Relaxed structures: amorphous Si0.6Y0.4O1.31N0.33 on 4H-SiC

The learned potential PET-MAD made the insulator by melting and quenching. DFT then relaxed each cell, the stacks only partly.

A periodic stack with two interfaces, and hydrogen caps where the channel is cut (C120H24N16O60Si144Y16), relaxed in r2SCAN:
380
Lattice="9.2284 5.328 0 -9.2284 5.328 0 0 0 46.2609" pbc="T T T"
Si -1.508 2.661 0.024
Si -3.028 5.338 0.023
Si 6.085 5.355 0.034
Si -6.136 5.319 0.085
Si 0.02 5.309 0.126
Si 3.07 5.32 0.066
C 7.691 4.457 0.502
C 3.135 7.133 0.541
C -3.053 1.794 0.638
C 0.035 1.769 0.575
C 3.091 1.788 0.58
C -4.583 4.451 0.622
C 0.001 7.123 0.57
C -7.676 4.439 0.685
C -1.516 4.429 0.672
C 1.548 4.443 0.726
C 4.601 4.416 0.667
C -3.053 7.11 0.653
Si -3.077 1.782 2.516
Si 0.008 1.772 2.495
Si 3.079 1.782 2.503
Si -7.69 4.439 2.537
Si -4.607 4.436 2.512
Si -1.536 4.436 2.536
Si 4.61 4.43 2.53
Si 7.691 4.441 2.472
Si -3.071 7.106 2.519
Si -0.004 7.112 2.5
Si 3.094 7.115 2.485
Si 1.54 4.435 2.56
C -1.538 0.888 3.142
C 1.538 0.888 3.142
C -6.152 3.552 3.142
C -3.076 3.552 3.142
C 0 3.552 3.142
C 3.076 3.552 3.142
C 6.152 3.552 3.142
C -4.614 6.216 3.142
C -1.538 6.216 3.142
C 1.538 6.216 3.142
C 4.614 6.216 3.142
C 0 8.88 3.142
Si -1.538 0.888 5.036
Si 1.538 0.888 5.036
Si -6.152 3.552 5.036
Si -3.076 3.552 5.036
Si 0 3.552 5.036
Si 3.076 3.552 5.036
Si 6.152 3.552 5.036
Si -4.614 6.216 5.036
Si -1.538 6.216 5.036
Si 1.538 6.216 5.036
Si 4.614 6.216 5.036
Si 0 8.88 5.036
C -3.076 1.776 5.666
C 0 1.776 5.666
C 3.076 1.776 5.666
C -7.69 4.44 5.666
C -4.614 4.44 5.666
C -1.538 4.44 5.666
C 1.538 4.44 5.666
C 4.614 4.44 5.666
C 7.69 4.44 5.666
C -3.076 7.104 5.666
C 0 7.104 5.666
C 3.076 7.104 5.666
Si -3.076 1.776 7.554
Si 0 1.776 7.554
Si 3.076 1.776 7.554
Si -7.69 4.44 7.554
Si -4.614 4.44 7.554
Si -1.538 4.44 7.554
Si 1.538 4.44 7.554
Si 4.614 4.44 7.554
Si 7.69 4.44 7.554
Si -3.076 7.104 7.554
Si 0 7.104 7.554
Si 3.076 7.104 7.554
C 0 0 8.178
C -4.614 2.664 8.178
C -1.538 2.664 8.178
C 1.538 2.664 8.178
C 4.614 2.664 8.178
C -6.152 5.328 8.178
C -3.076 5.328 8.178
C 0 5.328 8.178
C 3.076 5.328 8.178
C 6.152 5.328 8.178
C -1.538 7.992 8.178
C 1.538 7.992 8.178
Si 0 0 10.071
Si -4.614 2.664 10.071
Si -1.538 2.664 10.071
Si 1.538 2.664 10.071
Si 4.614 2.664 10.071
Si -6.152 5.328 10.071
Si -3.076 5.328 10.071
Si 0 5.328 10.071
Si 3.076 5.328 10.071
Si 6.152 5.328 10.071
Si -1.538 7.992 10.071
Si 1.538 7.992 10.071
C -3.076 1.776 10.702
C 0 1.776 10.702
C 3.076 1.776 10.702
C -7.69 4.44 10.702
C -4.614 4.44 10.702
C -1.538 4.44 10.702
C 1.538 4.44 10.702
C 4.614 4.44 10.702
C 7.69 4.44 10.702
C -3.076 7.104 10.702
C 0 7.104 10.702
C 3.076 7.104 10.702
H -3.076 1.776 11.772
H 0 1.776 11.772
H 3.076 1.776 11.772
H -7.69 4.44 11.772
H -4.614 4.44 11.772
H -1.538 4.44 11.772
H 1.538 4.44 11.772
H 4.614 4.44 11.772
H 7.69 4.44 11.772
H -3.076 7.104 11.772
H 0 7.104 11.772
H 3.076 7.104 11.772
H -3.076 1.776 15.632
H 0 1.776 15.632
H 3.076 1.776 15.632
H -7.69 4.44 15.632
H -4.614 4.44 15.632
H -1.538 4.44 15.632
H 1.538 4.44 15.632
H 4.614 4.44 15.632
H 7.69 4.44 15.632
H -3.076 7.104 15.632
H 0 7.104 15.632
H 3.076 7.104 15.632
C -3.076 1.776 16.702
C 0 1.776 16.702
C 3.076 1.776 16.702
C -7.69 4.44 16.702
C -4.614 4.44 16.702
C -1.538 4.44 16.702
C 1.538 4.44 16.702
C 4.614 4.44 16.702
C 7.69 4.44 16.702
C -3.076 7.104 16.702
C 0 7.104 16.702
C 3.076 7.104 16.702
Si 0 0 17.333
Si -4.614 2.664 17.333
Si -1.538 2.664 17.333
Si 1.538 2.664 17.333
Si 4.614 2.664 17.333
Si -6.152 5.328 17.333
Si -3.076 5.328 17.333
Si 0 5.328 17.333
Si 3.076 5.328 17.333
Si 6.152 5.328 17.333
Si -1.538 7.992 17.333
Si 1.538 7.992 17.333
C 0 0 19.227
C -4.614 2.664 19.227
C -1.538 2.664 19.227
C 1.538 2.664 19.227
C 4.614 2.664 19.227
C -6.152 5.328 19.227
C -3.076 5.328 19.227
C 0 5.328 19.227
C 3.076 5.328 19.227
C 6.152 5.328 19.227
C -1.538 7.992 19.227
C 1.538 7.992 19.227
Si -3.076 1.776 19.85
Si 0 1.776 19.85
Si 3.076 1.776 19.85
Si -7.69 4.44 19.85
Si -4.614 4.44 19.85
Si -1.538 4.44 19.85
Si 1.538 4.44 19.85
Si 4.614 4.44 19.85
Si 7.69 4.44 19.85
Si -3.076 7.104 19.85
Si 0 7.104 19.85
Si 3.076 7.104 19.85
C -3.076 1.776 21.738
C 0 1.776 21.738
C 3.076 1.776 21.738
C -7.69 4.44 21.738
C -4.614 4.44 21.738
C -1.538 4.44 21.738
C 1.538 4.44 21.738
C 4.614 4.44 21.738
C 7.69 4.44 21.738
C -3.076 7.104 21.738
C 0 7.104 21.738
C 3.076 7.104 21.738
Si -1.538 0.888 22.369
Si 1.538 0.888 22.369
Si -6.152 3.552 22.369
Si -3.076 3.552 22.369
Si 0 3.552 22.369
Si 3.076 3.552 22.369
Si 6.152 3.552 22.369
Si -4.614 6.216 22.369
Si -1.538 6.216 22.369
Si 1.538 6.216 22.369
Si 4.614 6.216 22.369
Si 0 8.88 22.369
C -1.538 0.888 24.262
C 1.538 0.888 24.262
C -6.152 3.552 24.262
C -3.076 3.552 24.262
C 0 3.552 24.262
C 3.076 3.552 24.262
C 6.152 3.552 24.262
C -4.614 6.216 24.262
C -1.538 6.216 24.262
C 1.538 6.216 24.262
C 4.614 6.216 24.262
C 0 8.88 24.262
Si -3.075 1.778 24.849
Si -0.013 1.777 24.908
Si 3.072 1.774 24.91
Si -4.611 4.449 24.87
Si -1.529 4.436 24.855
Si 1.555 4.433 24.922
Si 4.602 4.434 24.915
Si 7.683 4.437 24.874
Si -3.081 7.111 24.864
Si -0.006 7.087 24.901
Si 3.062 7.108 24.913
Si 1.534 9.757 24.929
C -1.517 4.425 26.706
C 7.655 4.423 26.744
C -4.592 4.467 26.747
C -3.094 7.122 26.722
C 6.125 7.112 26.69
C -0.06 1.775 26.813
C 1.594 4.412 26.841
C 4.589 4.431 26.826
C -0.043 7.032 26.803
C -6.172 7.08 26.793
C 3.035 7.13 26.844
C 1.512 9.732 26.878
Si -4.604 2.693 27.305
Si -3.014 5.36 27.273
Si 6.123 5.359 27.341
Si -1.576 7.98 27.344
Si -1.627 2.69 27.369
Si 0.034 5.206 27.435
Si -6.129 5.313 27.42
Si 9.156 5.312 27.401
Si 1.517 2.599 27.478
Si 3.103 5.367 27.491
Si 1.428 7.92 27.516
Si -4.626 7.96 27.46
O -4.46 2.8 28.912
O -2.704 5.497 28.897
O 6.124 5.589 28.925
O -1.964 2.997 29.018
O 9.023 5.229 29.028
O -1.539 8.028 29.025
N 0.021 4.822 29.148
O -6.02 5.291 29.06
O 3.116 5.638 29.149
O -4.512 7.79 29.055
N 1.435 2.412 29.173
O 1.056 7.666 29.173
Si -1.584 4.647 29.896
Si -0.367 7.457 30.058
Si -3.444 2.678 30.173
Si 0.925 3.628 30.186
Y -7.782 5.771 30.322
Y -4.399 6.161 30.426
Y 7.29 4.827 30.464
Si 3.639 6.053 30.63
O -3.033 4.176 30.837
O -1.181 6.158 30.874
O 4.683 4.862 31.015
O -2.473 1.678 31.125
O -0.637 3.525 31.073
O 4.362 7.491 31.088
O -0.296 8.617 31.175
N 1.846 3.459 31.625
O 2.421 6.109 31.727
O -0.23 0.837 31.757
Si -1.124 2.152 31.941
O -6.207 5.441 31.857
O -4.429 7.666 32.046
Si 4.937 3.924 32.328
O 6.497 4.25 32.591
Si 2.109 4.756 32.654
Y -5.765 3.521 33.026
Y 2.973 1.801 33.327
O -3.917 4.878 33.278
Y -1.463 5.03 33.345
O -1.359 2.7 33.422
Y -0.797 8.732 33.366
N 3.644 4.312 33.462
O 0.927 5.174 33.68
N 1.492 8.632 34.015
N -1.164 6.953 34.53
O 5.152 6.355 34.617
O -7.362 5.995 34.685
Si -4.016 5.07 34.902
Si 4.255 5.059 34.941
N -0.632 10.201 35.046
O -4.617 6.661 35.098
Si 1.101 9.958 35.084
Y -2.002 1.35 35.237
O -5.184 4.036 35.359
Y 1.195 6.738 35.384
O 5.257 3.876 35.519
N -2.476 4.801 35.488
O 2.956 5.375 35.855
Si -1.745 6.258 35.988
Si -4.345 7.807 36.31
O 1.314 9.346 36.635
N -0.339 6.144 36.899
N -2.87 7.215 37.045
Y -1.014 9.353 37.067
O 3.615 2.72 37.233
N 7.285 5.973 37.306
Y -5.681 3.796 37.543
O 2.414 7.057 38.012
O -3.915 2.552 38.064
Y 2.779 4.625 38.075
O 4.896 5.159 38.289
Si 5.987 6.379 38.29
Si -0.344 5.883 38.546
O -4.334 5.263 38.577
Si -3.245 6.464 38.626
O 0.755 4.848 39.02
O -1.882 5.544 39.121
O 0.011 7.42 39.185
Si 1.637 7.547 39.345
O -3.456 7.683 39.63
O 2.111 9.152 39.564
O 6.355 6.506 39.906
Y -3.058 3.411 40.069
Y 5.37 4.316 40.351
O 3.194 4.584 40.36
N 2.259 7.133 40.886
O -4.914 3.751 41.087
Si 2.706 8.803 41.134
Si 2.608 5.562 41.548
N -2.526 3.964 42.37
N -7.014 4.429 42.394
N 1.287 4.965 42.434
O 4.011 5.799 42.448
N 6.011 4.026 42.535
O -3.149 6.718 42.571
O 6.405 6.708 42.709
Y -4.567 5.01 42.993
Y -1.247 5.599 43.006
Si 5.454 5.47 43.138
Si -2.709 2.757 43.524
Si -3.157 8.037 43.526
Si -7.555 4.41 43.935
Si 1.543 4.521 43.991
O -4.174 2.913 44.481
O -1.759 7.884 44.506
O 1.549 2.98 44.612
O -8.857 5.218 44.568
O -4.419 7.928 44.611
O 1.565 8.235 44.624
O -1.533 2.658 44.651
O -6.221 5.171 44.694
O 0.145 5.181 44.737
O 2.826 5.226 44.723
O -2.927 5.314 44.684
O 5.643 5.464 44.75
Si -4.511 2.714 46.152
Si 1.555 2.708 46.243
Si -9.167 5.321 46.199
Si -1.569 7.983 46.177
Si -4.572 7.982 46.255
Si 1.566 8.015 46.255

A periodic stack with two interfaces, and hydrogen caps where the channel is cut (C120H24N16O60Si144Y16), relaxed in r2SCAN:
380
Lattice="9.2284 5.328 0 -9.2284 5.328 0 0 0 44.6998" pbc="T T T"
Si 6.154 5.308 -0.002
Si -6.146 5.361 0.029
Si -0.02 5.36 0.009
Si -3.083 5.348 0.114
Si -1.534 7.99 0.127
C 0.005 1.75 0.563
C -3.077 1.778 0.613
C 3.068 1.809 0.612
C -1.535 4.424 0.605
C 4.597 4.45 0.631
C -7.688 4.451 0.587
C -4.613 4.452 0.638
C 1.518 4.46 0.574
C 0.036 7.111 0.647
C 3.097 7.127 0.617
C -3.102 7.117 0.68
C -1.545 9.762 0.691
Si 0.002 1.763 2.478
Si 3.074 1.785 2.502
Si -7.694 4.441 2.488
Si -4.616 4.44 2.525
Si -1.533 4.433 2.514
Si 1.532 4.444 2.494
Si 4.612 4.439 2.505
Si 7.691 4.441 2.532
Si -3.089 7.112 2.538
Si 0.015 7.105 2.522
Si 3.082 7.109 2.502
Si 6.151 7.101 2.502
C -1.538 0.888 3.142
C 1.538 0.888 3.142
C -6.152 3.552 3.142
C -3.076 3.552 3.142
C 0 3.552 3.142
C 3.076 3.552 3.142
C 6.152 3.552 3.142
C -4.614 6.216 3.142
C -1.538 6.216 3.142
C 1.538 6.216 3.142
C 4.614 6.216 3.142
C 0 8.88 3.142
Si -1.538 0.888 5.036
Si 1.538 0.888 5.036
Si -6.152 3.552 5.036
Si -3.076 3.552 5.036
Si 0 3.552 5.036
Si 3.076 3.552 5.036
Si 6.152 3.552 5.036
Si -4.614 6.216 5.036
Si -1.538 6.216 5.036
Si 1.538 6.216 5.036
Si 4.614 6.216 5.036
Si 0 8.88 5.036
C -3.076 1.776 5.666
C 0 1.776 5.666
C 3.076 1.776 5.666
C -7.69 4.44 5.666
C -4.614 4.44 5.666
C -1.538 4.44 5.666
C 1.538 4.44 5.666
C 4.614 4.44 5.666
C 7.69 4.44 5.666
C -3.076 7.104 5.666
C 0 7.104 5.666
C 3.076 7.104 5.666
Si -3.076 1.776 7.554
Si 0 1.776 7.554
Si 3.076 1.776 7.554
Si -7.69 4.44 7.554
Si -4.614 4.44 7.554
Si -1.538 4.44 7.554
Si 1.538 4.44 7.554
Si 4.614 4.44 7.554
Si 7.69 4.44 7.554
Si -3.076 7.104 7.554
Si 0 7.104 7.554
Si 3.076 7.104 7.554
C 0 0 8.178
C -4.614 2.664 8.178
C -1.538 2.664 8.178
C 1.538 2.664 8.178
C 4.614 2.664 8.178
C -6.152 5.328 8.178
C -3.076 5.328 8.178
C 0 5.328 8.178
C 3.076 5.328 8.178
C 6.152 5.328 8.178
C -1.538 7.992 8.178
C 1.538 7.992 8.178
Si 0 0 10.071
Si -4.614 2.664 10.071
Si -1.538 2.664 10.071
Si 1.538 2.664 10.071
Si 4.614 2.664 10.071
Si -6.152 5.328 10.071
Si -3.076 5.328 10.071
Si 0 5.328 10.071
Si 3.076 5.328 10.071
Si 6.152 5.328 10.071
Si -1.538 7.992 10.071
Si 1.538 7.992 10.071
C -3.076 1.776 10.702
C 0 1.776 10.702
C 3.076 1.776 10.702
C -7.69 4.44 10.702
C -4.614 4.44 10.702
C -1.538 4.44 10.702
C 1.538 4.44 10.702
C 4.614 4.44 10.702
C 7.69 4.44 10.702
C -3.076 7.104 10.702
C 0 7.104 10.702
C 3.076 7.104 10.702
H -3.076 1.776 11.772
H 0 1.776 11.772
H 3.076 1.776 11.772
H -7.69 4.44 11.772
H -4.614 4.44 11.772
H -1.538 4.44 11.772
H 1.538 4.44 11.772
H 4.614 4.44 11.772
H 7.69 4.44 11.772
H -3.076 7.104 11.772
H 0 7.104 11.772
H 3.076 7.104 11.772
H -3.076 1.776 15.632
H 0 1.776 15.632
H 3.076 1.776 15.632
H -7.69 4.44 15.632
H -4.614 4.44 15.632
H -1.538 4.44 15.632
H 1.538 4.44 15.632
H 4.614 4.44 15.632
H 7.69 4.44 15.632
H -3.076 7.104 15.632
H 0 7.104 15.632
H 3.076 7.104 15.632
C -3.076 1.776 16.702
C 0 1.776 16.702
C 3.076 1.776 16.702
C -7.69 4.44 16.702
C -4.614 4.44 16.702
C -1.538 4.44 16.702
C 1.538 4.44 16.702
C 4.614 4.44 16.702
C 7.69 4.44 16.702
C -3.076 7.104 16.702
C 0 7.104 16.702
C 3.076 7.104 16.702
Si 0 0 17.333
Si -4.614 2.664 17.333
Si -1.538 2.664 17.333
Si 1.538 2.664 17.333
Si 4.614 2.664 17.333
Si -6.152 5.328 17.333
Si -3.076 5.328 17.333
Si 0 5.328 17.333
Si 3.076 5.328 17.333
Si 6.152 5.328 17.333
Si -1.538 7.992 17.333
Si 1.538 7.992 17.333
C 0 0 19.227
C -4.614 2.664 19.227
C -1.538 2.664 19.227
C 1.538 2.664 19.227
C 4.614 2.664 19.227
C -6.152 5.328 19.227
C -3.076 5.328 19.227
C 0 5.328 19.227
C 3.076 5.328 19.227
C 6.152 5.328 19.227
C -1.538 7.992 19.227
C 1.538 7.992 19.227
Si -3.076 1.776 19.85
Si 0 1.776 19.85
Si 3.076 1.776 19.85
Si -7.69 4.44 19.85
Si -4.614 4.44 19.85
Si -1.538 4.44 19.85
Si 1.538 4.44 19.85
Si 4.614 4.44 19.85
Si 7.69 4.44 19.85
Si -3.076 7.104 19.85
Si 0 7.104 19.85
Si 3.076 7.104 19.85
C -3.076 1.776 21.738
C 0 1.776 21.738
C 3.076 1.776 21.738
C -7.69 4.44 21.738
C -4.614 4.44 21.738
C -1.538 4.44 21.738
C 1.538 4.44 21.738
C 4.614 4.44 21.738
C 7.69 4.44 21.738
C -3.076 7.104 21.738
C 0 7.104 21.738
C 3.076 7.104 21.738
Si -1.538 0.888 22.369
Si 1.538 0.888 22.369
Si -6.152 3.552 22.369
Si -3.076 3.552 22.369
Si 0 3.552 22.369
Si 3.076 3.552 22.369
Si 6.152 3.552 22.369
Si -4.614 6.216 22.369
Si -1.538 6.216 22.369
Si 1.538 6.216 22.369
Si 4.614 6.216 22.369
Si 0 8.88 22.369
C -1.538 0.888 24.262
C 1.538 0.888 24.262
C -6.152 3.552 24.262
C -3.076 3.552 24.262
C 0 3.552 24.262
C 3.076 3.552 24.262
C 6.152 3.552 24.262
C -4.614 6.216 24.262
C -1.538 6.216 24.262
C 1.538 6.216 24.262
C 4.614 6.216 24.262
C 0 8.88 24.262
Si 3.069 1.774 24.847
Si 4.616 4.447 24.849
Si 0.007 1.774 24.915
Si -4.6 4.435 24.907
Si -1.549 4.447 24.895
Si 1.531 4.431 24.901
Si 7.69 4.449 24.889
Si -3.081 7.09 24.861
Si 0.012 7.103 24.869
Si 3.069 7.106 24.897
Si 6.155 7.09 24.914
Si 1.529 9.769 24.919
C 4.6 4.446 26.699
C -6.147 7.088 26.699
C 0.014 7.1 26.736
C 0.012 1.78 26.826
C -4.595 4.416 26.836
C 1.523 4.418 26.828
C 7.681 4.44 26.789
C -1.561 4.464 26.784
C -3.096 7.084 26.755
C 3.054 7.107 26.791
C 6.161 7.066 26.821
C 1.516 9.78 26.854
Si 4.597 2.677 27.213
Si -1.54 7.981 27.234
Si -6.14 5.324 27.347
Si 3.068 5.327 27.342
Si -1.544 2.689 27.409
Si -0.012 5.332 27.369
Si 4.616 7.942 27.405
Si 1.594 2.622 27.476
Si -3.076 5.332 27.52
Si 6.118 5.265 27.487
Si 9.18 5.342 27.49
Si 1.521 7.994 27.495
O 4.406 2.761 28.918
O -1.556 7.821 28.882
O -1.466 2.833 29.007
O 3.2 5.194 28.97
O -5.946 5.536 28.966
O -0.147 5.491 29.031
O 4.62 7.836 29.011
O 1.437 7.994 29.108
N 1.833 2.422 29.209
N 5.951 4.919 29.179
O 8.937 5.412 29.15
N -2.873 5.547 29.348
Si 4.426 4.399 29.682
Si -1.363 6.358 29.691
Si -5.936 7 29.696
Y -0.047 2.061 30.241
Y -1.584 9.373 30.485
Si 4.64 7.804 30.61
Si -3.853 5.361 30.788
O -4.918 6.607 30.934
O -4.723 4.035 31.035
O -3.104 1.948 31.08
O 3.998 3.975 31.146
O -0.873 7.06 31.058
Y 1.376 7.596 31.217
O 3.459 6.997 31.314
O 0.356 9.62 31.743
O 1.761 1.313 31.912
O -2.735 5.301 31.998
O 6.339 4.872 32.206
Si 6.637 6.429 32.352
N -0.823 1.349 32.519
Si -8.65 5.624 32.59
Y 4.219 4.094 33.275
Si 2.366 1.684 33.485
Si -2.256 5.07 33.522
O 1.308 7.166 33.479
O -1.067 3.925 33.702
O -5.275 6.983 33.697
N -2.882 1.971 33.768
O 1.981 3.2 33.896
Si -1.206 2.301 34.001
O 3.878 8.123 34.037
N -7.929 5.785 34.112
O -1.879 6.415 34.272
O -3.544 4.561 34.436
Si 2.64 7.148 34.402
O 5.783 3.473 34.62
O 3.149 5.633 34.634
Si -3.893 2.966 34.666
N -0.783 9.557 35.14
Y -0.249 7.378 35.312
Si 0.213 0.215 35.439
Y -3.992 6.86 35.548
N -0.787 1.682 35.551
Si 6.86 4.048 35.741
O 2.062 8.058 35.667
Y 1.868 4.003 36.037
O -3.426 2.68 36.211
N 6.18 5.341 36.536
O 3.681 2.747 36.553
O -7.931 5.241 36.645
Si -2.271 1.501 36.689
O 0.461 5.755 36.663
O -2.32 7.958 36.679
Si 2.14 9.151 36.926
O -5.633 4.361 37.334
O 2.789 5.713 37.623
O 1.238 3.02 37.827
Y 4.53 4.413 37.944
N 1.141 8.156 37.921
Si 1.335 6.398 37.952
N -1.883 1.888 38.28
O -2.447 5.164 38.368
Y 2.577 1.489 38.602
Y -3.889 3.692 38.72
Y -0.501 3.987 38.838
O -1.072 9.737 38.751
O -4.501 7.708 39.233
Si 0.452 9.173 39.171
Si 7.265 5.795 39.297
O 0.653 5.879 39.305
Y -2.298 7.506 39.294
O -7.845 5.126 39.359
O 5.699 5.349 39.411
O 0.477 8.321 40.531
N -5.093 4.276 40.614
O -1.364 0.842 40.756
O 2.385 1.635 40.849
N -0.072 3.135 40.829
O -2.93 2.844 40.864
O 2.432 4.22 40.869
O 3.866 6.883 40.925
O -2.082 6.195 40.958
O -2.366 9 40.974
Si -4.556 2.897 41.443
Si 1.536 2.962 41.41
Si -1.432 2.341 41.46
Y 1.721 6.345 41.503
Y 4.683 4.672 41.589
Y -4.662 6.282 41.612
Y -7.588 4.646 41.709
Si -1.697 9.507 42.411
Si -1.653 6.343 42.495
N -0.208 10.301 42.907
O -1.541 2.549 43.043
O 4.559 2.699 42.997
O 1.502 2.751 43.024
N 6.248 5.14 43.028
O -0.243 5.562 42.99
O 1.693 8.002 43.005
O -4.497 2.829 43.059
O -6.066 5.415 43.099
O 3.075 5.411 43.074
O -2.958 5.506 43.145
N -1.562 7.9 43.115
Si 1.579 8.009 44.649
Si -0.047 10.589 44.596
Si -1.537 2.622 44.677
Si -4.593 2.685 44.689
Si 1.527 2.677 44.658
Si 4.602 2.699 44.652
Si 3.086 5.357 44.69
